Relaxed crystal structures

CuSnF6 (P-1), relaxed in r2SCAN:
{"group": "P-1", "cell": {"a": 5.023, "b": 5.081, "c": 5.404, "alpha": 63.18, "beta": 89.67, "gamma": 62.08}, "sites": [["Cu", "1a", 0, 0, 0], ["Sn", "1f", 0.5, 0, 0.5], ["F", "2i", 0.1212, 0.1247, 0.2484], ["F", "2i", 0.2435, 0.1371, 0.7518], ["F", "2i", 0.4057, 0.4703, 0.2645]]}

CsCuF5 (P4/mmm), relaxed in r2SCAN:
{"group": "P4/mmm", "cell": {"a": 5.7, "c": 3.908}, "sites": [["Cs", "1a", 0, 0, 0], ["Cu", "1d", 0.5, 0.5, 0.5], ["F", "1c", 0.5, 0.5, 0], ["F", "4k", 0.2817, 0.2817, 0.5]]}

CsCuF5 (Cmc21), relaxed in r2SCAN:
{"group": "Cmc2_1", "cell": {"a": 6.018, "b": 14.722, "c": 5.537}, "sites": [["Cu", "4a", 0, 0.0865, 0], ["Cs", "4a", 0, 0.3694, 0.0045], ["F", "4a", 0, -0.0167, 0.1735], ["F", "4a", 0, 0.1611, 0.2715], ["F", "4a", 0, 0.1813, 0.8055], ["F", "8b", 0.292, 0.083, 0.9959]]}

CsCuF5 (C2/m), relaxed in r2SCAN:
{"group": "C2/m", "cell": {"a": 10.153, "b": 10.27, "c": 5.385, "beta": 116.16}, "sites": [["Cs", "4h", 0, 0.2734, 0.5], ["Cu", "4i", 0.1655, 0, 0.1584], ["F", "4i", 0.9688, 0, 0.2036], ["F", "4i", 0.3296, 0, 0.0892], ["F", "4i", 0.2737, 0, 0.5175], ["F", "8j", 0.1625, 0.171, 0.1595]]}

Cs2Cu2F9 (P4/mmm), relaxed in r2SCAN:
{"group": "P4/mmm", "cell": {"a": 5.62, "c": 8.338}, "sites": [["Cs", "1a", 0, 0, 0], ["Cs", "1b", 0, 0, 0.5], ["F", "1c", 0.5, 0.5, 0], ["Cu", "2h", 0.5, 0.5, 0.2381], ["F", "8r", 0.2804, 0.2804, 0.2552]]}

Na2CuF6 (P42/mnm), relaxed in r2SCAN:
{"group": "P4_2/mnm", "cell": {"a": 4.885, "c": 9.829}, "sites": [["Cu", "2a", 0, 0, 0], ["Na", "4e", 0, 0, 0.3312], ["F", "4f", 0.254, 0.254, 0], ["F", "8j", 0.3168, 0.3168, 0.3622]]}

CsCuF5 (Cc), relaxed in r2SCAN:
{"group": "Cc", "cell": {"a": 5.959, "b": 14.599, "c": 5.529, "beta": 91.02}, "sites": [["Cs", "4a", 0, 0.137, 0], ["Cu", "4a", 0.014, 0.4132, 0.0056], ["F", "4a", 0.0995, 0.4972, 0.7134], ["F", "4a", 0.2351, 0.0485, 0.5061], ["F", "4a", 0.2964, 0.3788, 0.9938], ["F", "4a", 0.4424, 0.1706, 0.2887], ["F", "4a", 0.4654, 0.1681, 0.7595]]}
